Relaxed structures: Pnma CaTiO3(010) on Pna21 CdP2(110)

2 cells of CaTiO3(010) on 1 of CdP2(110), with [001] along [001]; the film is strained by +3.7% and −3.6% in the plane and +0.3% along its normal. The learned potential PET-MAD placed the film on the substrate, for up to three pairs of terminations. DFT then relaxed up to 6 Å on each side of the interface, with the rest of the substrate held and the rest of the film rigid, and the same atoms of each slab alone.

The interface (20 Ca, 16 Cd, 60 O, 32 P and 20 Ti atoms), relaxed in r2SCAN+rVV10:
148
Lattice="5.1701 0 0 0 11.2949 0 0 0 50.4" pbc="T T F"
P 3.221 9.581 6.911
P 0.976 3.794 6.976
Cd 5.105 5.993 6.952
P 4.309 2.544 7.185
Cd 4.967 0.154 7.435
P 4.224 8.005 7.986
P 1.794 10.247 8.486
P 1.817 4.218 8.971
P 3.459 2.763 9.167
P 0.753 8.547 9.309
Cd 2.494 6.636 9.409
Cd 2.604 0.572 10.285
Cd 0.042 3.711 10.791
P 3.357 6.992 11.814
Cd 0.003 8.829 11.751
P 0.772 1.453 11.874
P 4.375 11.218 12.075
P 4.375 5.267 12.632
P 1.79 7.653 13.209
P 1.79 1.702 13.767
P 3.357 0.171 13.968
P 0.772 5.928 14.027
Cd 2.588 4.091 14.09
Cd 2.588 9.221 15.041
Cd 0.003 1.115 15.545
Cd 0.003 6.245 16.496
P 3.357 4.408 16.559
P 0.772 10.164 16.618
P 4.375 8.634 16.819
P 4.375 2.683 17.377
P 1.79 5.069 17.953
P 1.79 10.413 18.511
P 3.357 8.882 18.712
Cd 2.588 1.507 18.835
P 0.772 3.344 18.772
Cd 2.671 6.624 19.756
Cd 0 9.802 20.334
Cd 5.063 3.595 21.187
P 3.259 1.746 21.33
P 0.939 7.588 21.375
P 4.515 6.054 21.454
P 4.233 0.022 22.217
P 1.622 2.381 22.672
P 1.902 7.709 23.316
P 3.691 6.394 23.412
P 0.559 0.788 23.643
Cd 2.276 10.204 23.632
Cd 2.222 4.475 23.847
O 1.962 4.666 26.02
O 2.116 10.31 26.052
O 3.825 1.903 26.165
O 3.859 7.542 26.185
Ca 1.622 2.349 26.253
Ca 4.264 5.278 26.28
Ca 1.644 8.022 26.263
Ca 4.312 10.937 26.253
O 0.642 0.85 27.679
O 0.085 3.702 27.697
O 0.633 6.499 27.699
O 0.116 9.354 27.671
Ti 4.21 2.122 27.949
Ti 1.653 4.914 28.011
Ti 4.231 7.785 27.959
Ti 1.702 10.563 27.966
O 3.23 0.311 28.3
O 2.656 3.158 28.309
O 3.204 5.94 28.287
O 2.679 8.805 28.335
Ca 1.72 1.692 29.941
O 4.63 2.143 29.921
Ca 4.162 4.516 29.943
O 1.256 4.968 29.894
Ca 1.726 7.358 29.947
O 4.64 7.789 29.924
Ca 4.179 10.177 29.948
O 1.274 10.616 29.894
O 3.182 0.377 31.496
O 2.712 3.199 31.496
O 3.182 6.024 31.496
O 2.712 8.847 31.496
Ti 4.242 2.018 31.808
Ti 1.655 4.843 31.808
Ti 4.242 7.666 31.808
Ti 1.655 10.49 31.808
O 0.597 0.843 32.121
O 0.126 3.667 32.119
O 0.597 6.49 32.121
O 0.126 9.315 32.119
O 3.849 1.891 33.719
Ca 1.578 2.325 33.719
O 2.048 4.715 33.718
Ca 4.316 5.147 33.719
O 3.849 7.539 33.719
Ca 1.578 7.972 33.719
O 2.048 10.362 33.718
Ca 4.316 10.795 33.719
O 0.598 0.841 35.316
O 0.129 3.665 35.317
O 0.598 6.488 35.316
O 0.129 9.312 35.317
Ti 4.24 2.02 35.629
Ti 1.654 4.846 35.63
Ti 4.24 7.668 35.629
Ti 1.654 10.493 35.63
O 3.184 0.375 35.941
O 2.714 3.198 35.943
O 3.184 6.022 35.941
O 2.714 8.846 35.943
Ca 1.733 1.717 37.54
O 4.634 2.15 37.54
Ca 4.164 4.539 37.54
O 1.263 4.974 37.539
Ca 1.733 7.364 37.54
O 4.634 7.797 37.54
Ca 4.164 10.187 37.54
O 1.263 10.622 37.539
O 3.185 0.414 39.097
O 2.713 3.238 39.099
O 3.185 6.061 39.097
O 2.713 8.885 39.099
Ti 4.256 1.921 39.408
Ti 1.641 4.746 39.409
Ti 4.256 7.569 39.408
Ti 1.641 10.394 39.409
O 0.604 0.89 39.756
O 0.124 3.714 39.756
O 0.604 6.537 39.756
O 0.124 9.361 39.756
O 3.813 1.919 41.334
O 2.085 4.741 41.334
O 3.813 7.567 41.334
O 2.085 10.388 41.334
Ca 1.529 2.308 41.457
Ca 4.369 5.132 41.459
Ca 1.529 7.956 41.457
Ca 4.369 10.779 41.459
O 0.548 0.724 42.956
O 0.184 3.548 42.958
O 0.548 6.372 42.956
O 0.184 9.196 42.958
Ti 4.128 2.159 43.144
Ti 1.771 4.983 43.144
Ti 4.128 7.807 43.144
Ti 1.771 10.63 43.144
O 3.173 0.381 43.521
O 2.729 3.205 43.518
O 3.173 6.028 43.521
O 2.729 8.853 43.518

The strained slab of Pnma CaTiO3(010) alone (20 Ca, 60 O and 20 Ti atoms), relaxed in r2SCAN+rVV10:
100
Lattice="5.1701 0 0 0 11.2949 0 0 0 30.72" pbc="T T F"
O 3.895 1.861 6.651
O 1.991 4.685 6.651
O 3.895 7.51 6.651
O 1.99 10.334 6.651
Ca 1.681 2.403 6.843
Ca 4.205 5.228 6.843
Ca 1.681 8.052 6.844
Ca 4.205 10.874 6.844
O 0.636 0.872 8.248
O 0.079 3.696 8.247
O 0.636 6.519 8.247
O 0.08 9.343 8.248
Ti 4.232 2.106 8.503
Ti 1.654 4.93 8.503
Ti 4.232 7.754 8.503
Ti 1.654 10.578 8.504
O 3.219 0.301 8.836
O 2.667 3.125 8.835
O 3.219 5.949 8.835
O 2.667 8.773 8.835
Ca 1.721 1.691 10.491
O 4.625 2.132 10.454
Ca 4.164 4.514 10.492
O 1.26 4.957 10.453
Ca 1.721 7.338 10.491
O 4.625 7.779 10.454
Ca 4.164 10.161 10.492
O 1.26 10.604 10.453
O 3.176 0.368 12.039
O 2.706 3.191 12.04
O 3.176 6.016 12.039
O 2.706 8.838 12.04
Ti 4.236 2.01 12.351
Ti 1.65 4.835 12.352
Ti 4.236 7.657 12.351
Ti 1.65 10.482 12.352
O 0.591 0.834 12.665
O 0.121 3.659 12.662
O 0.591 6.482 12.665
O 0.121 9.307 12.662
O 3.843 1.883 14.262
Ca 1.572 2.316 14.263
O 2.042 4.707 14.262
Ca 4.311 5.139 14.262
O 3.843 7.53 14.262
Ca 1.572 7.964 14.263
O 2.042 10.354 14.262
Ca 4.311 10.786 14.262
O 0.593 0.832 15.86
O 0.123 3.657 15.86
O 0.593 6.48 15.86
O 0.123 9.304 15.86
Ti 4.234 2.012 16.173
Ti 1.648 4.838 16.173
Ti 4.234 7.659 16.173
Ti 1.648 10.485 16.173
O 3.178 0.366 16.484
O 2.708 3.19 16.486
O 3.178 6.014 16.484
O 2.708 8.837 16.486
Ca 1.727 1.709 18.083
O 4.628 2.141 18.083
Ca 4.159 4.531 18.083
O 1.257 4.966 18.082
Ca 1.727 7.356 18.083
O 4.628 7.789 18.083
Ca 4.159 10.179 18.083
O 1.257 10.614 18.082
O 3.179 0.405 19.641
O 2.707 3.229 19.642
O 3.179 6.053 19.641
O 2.707 8.877 19.642
Ti 4.25 1.913 19.951
Ti 1.635 4.738 19.953
Ti 4.25 7.56 19.951
Ti 1.635 10.386 19.953
O 0.598 0.882 20.3
O 0.118 3.706 20.3
O 0.598 6.529 20.3
O 0.118 9.353 20.3
O 3.808 1.911 21.877
O 2.08 4.733 21.877
O 3.808 7.558 21.877
O 2.08 10.38 21.877
Ca 1.523 2.3 22.001
Ca 4.363 5.124 22.002
Ca 1.523 7.947 22.001
Ca 4.363 10.771 22.002
O 0.542 0.716 23.5
O 0.178 3.54 23.501
O 0.542 6.364 23.5
O 0.178 9.187 23.501
Ti 4.123 2.151 23.688
Ti 1.766 4.975 23.688
Ti 4.123 7.798 23.688
Ti 1.766 10.622 23.688
O 3.168 0.373 24.064
O 2.724 3.197 24.062
O 3.168 6.02 24.064
O 2.724 8.844 24.062

The interface (20 Ca, 16 Cd, 60 O, 32 P and 20 Ti atoms), relaxed in r2SCAN+rVV10:
148
Lattice="5.1701 0 0 0 11.2949 0 0 0 50.4" pbc="T T F"
P 3.221 9.581 7.11
P 0.976 3.794 7.175
Cd 5.105 5.993 7.151
P 4.309 2.544 7.384
Cd 4.967 0.154 7.634
P 4.224 8.005 8.185
P 1.794 10.247 8.684
P 1.817 4.218 9.17
P 3.459 2.763 9.366
P 0.753 8.547 9.508
Cd 2.494 6.636 9.608
Cd 2.604 0.572 10.484
Cd 0.042 3.711 10.989
Cd 0.003 8.829 11.95
P 3.357 6.992 12.013
P 0.772 1.453 12.072
P 4.375 11.218 12.273
P 4.375 5.267 12.831
P 1.79 7.653 13.408
P 1.79 1.702 13.965
P 3.357 0.171 14.166
P 0.772 5.928 14.226
Cd 2.588 4.091 14.289
Cd 2.588 9.221 15.239
Cd 0.003 1.115 15.744
Cd 0.003 6.245 16.694
P 3.357 4.408 16.757
P 0.772 10.164 16.817
P 4.375 8.634 17.018
P 4.375 2.683 17.576
P 1.79 5.069 18.152
P 1.79 10.413 18.71
P 3.357 8.882 18.911
Cd 2.588 1.507 19.033
P 0.772 3.344 18.97
Cd 2.678 6.622 19.953
Cd 0.023 9.771 20.464
Cd 5.135 3.583 21.457
P 3.191 1.889 21.577
P 4.554 6.049 21.627
P 0.955 7.609 21.591
P 4.289 0.123 22.166
P 1.604 2.382 23.09
P 1.998 7.814 23.473
P 3.687 6.36 23.563
Cd 2.536 10.261 23.558
P 0.554 0.586 23.737
Cd 1.947 4.721 24.172
O 3.387 9.611 25.742
O 3.031 1.064 25.891
O 3.49 3.876 25.886
O 2.964 6.734 26.129
Ti 4.554 0.098 26.207
Ti 2.136 2.745 26.245
O 0.902 4.316 26.215
Ti 4.463 5.745 26.211
Ti 1.999 8.524 26.188
O 0.788 9.932 26.436
O 0.443 7.125 26.508
O 0.502 1.483 26.625
Ca 1.895 0.145 28.006
Ca 4.701 3.079 27.985
Ca 1.87 5.862 27.997
Ca 4.634 8.685 27.978
O 2.413 2.655 28.066
O 4.199 5.387 28.061
O 2.343 8.381 28.058
O 4.15 11.063 28.058
O 0.441 1.606 29.647
O 0.439 7.249 29.638
O 0.943 4.416 29.654
O 0.928 10.078 29.675
Ti 1.957 2.644 29.996
Ti 4.569 5.467 29.982
Ti 1.953 8.309 29.97
Ti 4.567 11.117 29.973
O 3.023 1.108 30.288
O 3.519 3.933 30.308
O 3.026 6.754 30.254
O 3.513 9.58 30.299
O 4.953 0.031 31.866
Ca 4.483 2.421 31.866
O 1.582 2.856 31.865
Ca 2.052 5.246 31.866
O 4.953 5.679 31.866
Ca 4.483 8.069 31.866
O 1.582 8.504 31.865
Ca 2.052 10.893 31.866
O 3.031 1.081 33.464
O 3.501 3.906 33.463
O 3.031 6.729 33.464
O 3.501 9.553 33.463
Ti 1.975 2.725 33.775
Ti 4.561 5.548 33.775
Ti 1.975 8.372 33.775
Ti 4.561 11.195 33.775
O 0.446 1.549 34.086
O 0.916 4.372 34.089
O 0.446 7.197 34.086
O 0.916 10.019 34.089
Ca 1.897 0.206 35.687
O 2.367 2.597 35.686
Ca 4.636 3.029 35.686
O 4.168 5.42 35.686
Ca 1.897 5.854 35.687
O 2.367 8.244 35.686
Ca 4.636 8.676 35.686
O 4.168 11.068 35.686
O 0.448 1.547 37.284
O 0.917 4.37 37.283
O 0.448 7.194 37.284
O 0.917 10.017 37.283
Ti 1.973 2.728 37.597
Ti 4.559 5.549 37.597
Ti 1.973 8.375 37.597
Ti 4.559 11.197 37.597
O 3.033 1.08 37.91
O 3.503 3.904 37.908
O 3.033 6.727 37.91
O 3.503 9.551 37.908
O 4.949 0.024 39.486
Ca 4.494 2.413 39.458
O 1.587 2.848 39.484
Ca 2.043 5.236 39.461
O 4.949 5.671 39.486
Ca 4.494 8.06 39.458
O 1.587 8.495 39.484
Ca 2.043 10.884 39.461
O 2.996 1.021 41.113
O 3.539 3.845 41.114
O 2.996 6.669 41.113
O 3.539 9.492 41.114
Ti 1.982 2.815 41.444
Ti 4.558 5.64 41.444
Ti 1.982 8.463 41.444
Ti 4.558 11.288 41.444
O 0.411 1.575 41.697
O 0.952 4.397 41.698
O 0.411 7.222 41.697
O 0.952 10.045 41.698
Ca 2.004 0.285 43.099
Ca 4.535 3.111 43.1
Ca 2.004 5.932 43.099
Ca 4.535 8.758 43.1
O 2.312 2.579 43.291
O 4.224 5.401 43.291
O 2.312 8.226 43.291
O 4.224 11.049 43.291

The strained slab of Pnma CaTiO3(010) alone (20 Ca, 60 O and 20 Ti atoms), relaxed in r2SCAN+rVV10:
100
Lattice="5.1701 0 0 0 11.2949 0 0 0 30.72" pbc="T T F"
O 3.058 1.097 6.652
O 3.492 3.92 6.652
O 3.058 6.744 6.652
O 3.492 9.568 6.652
Ti 4.455 0.046 7.025
Ti 2.095 2.87 7.026
Ti 4.455 5.693 7.026
Ti 2.095 8.518 7.026
O 0.514 1.432 7.219
O 0.866 4.256 7.219
O 0.514 7.079 7.218
O 0.865 9.903 7.219
Ca 1.856 0.195 8.711
Ca 4.693 3.019 8.712
Ca 1.856 5.843 8.712
Ca 4.693 8.666 8.711
O 2.41 2.638 8.837
O 4.14 5.462 8.837
O 2.41 8.286 8.837
O 4.14 11.11 8.837
O 0.448 1.605 10.413
O 0.931 4.429 10.413
O 0.448 7.253 10.413
O 0.931 10.076 10.413
Ti 1.967 2.632 10.76
Ti 4.58 5.455 10.76
Ti 1.967 8.28 10.76
Ti 4.58 11.103 10.76
O 3.035 1.122 11.078
O 3.515 3.945 11.078
O 3.035 6.769 11.078
O 3.514 9.593 11.078
O 4.959 0.036 12.637
Ca 4.49 2.426 12.637
O 1.589 2.861 12.637
Ca 2.058 5.251 12.638
O 4.959 5.684 12.637
Ca 4.49 8.073 12.637
O 1.589 8.508 12.637
Ca 2.058 10.898 12.638
O 3.037 1.086 14.235
O 3.507 3.91 14.235
O 3.037 6.733 14.235
O 3.507 9.558 14.235
Ti 1.981 2.729 14.547
Ti 4.567 5.552 14.547
Ti 1.981 8.377 14.547
Ti 4.567 11.2 14.547
O 0.452 1.554 14.858
O 0.923 4.377 14.86
O 0.452 7.202 14.858
O 0.923 10.024 14.86
Ca 1.904 0.211 16.458
O 2.373 2.602 16.457
Ca 4.642 3.034 16.458
O 4.174 5.425 16.458
Ca 1.904 5.859 16.458
O 2.373 8.249 16.457
Ca 4.642 8.681 16.458
O 4.174 11.073 16.458
O 0.455 1.552 18.056
O 0.924 4.375 18.055
O 0.455 7.199 18.056
O 0.924 10.022 18.055
Ti 1.98 2.732 18.369
Ti 4.565 5.554 18.368
Ti 1.98 8.38 18.369
Ti 4.565 11.202 18.368
O 3.039 1.085 18.682
O 3.51 3.909 18.68
O 3.039 6.732 18.682
O 3.51 9.556 18.68
Ca 4.5 2.418 20.23
Ca 2.05 5.241 20.232
Ca 4.5 8.065 20.23
Ca 2.05 10.889 20.232
O 4.955 0.028 20.257
O 1.593 2.852 20.256
O 4.955 5.676 20.257
O 1.593 8.5 20.256
O 3.003 1.026 21.885
O 3.546 3.849 21.886
O 3.003 6.673 21.885
O 3.546 9.497 21.886
Ti 1.989 2.82 22.216
Ti 4.564 5.645 22.216
Ti 1.989 8.467 22.216
Ti 4.564 11.293 22.216
O 0.417 1.58 22.468
O 0.959 4.402 22.47
O 0.417 7.227 22.468
O 0.959 10.049 22.47
Ca 2.011 0.29 23.871
Ca 4.542 3.116 23.872
Ca 2.011 5.937 23.871
Ca 4.542 8.763 23.872
O 2.318 2.584 24.063
O 4.23 5.406 24.063
O 2.318 8.231 24.063
O 4.23 11.054 24.063
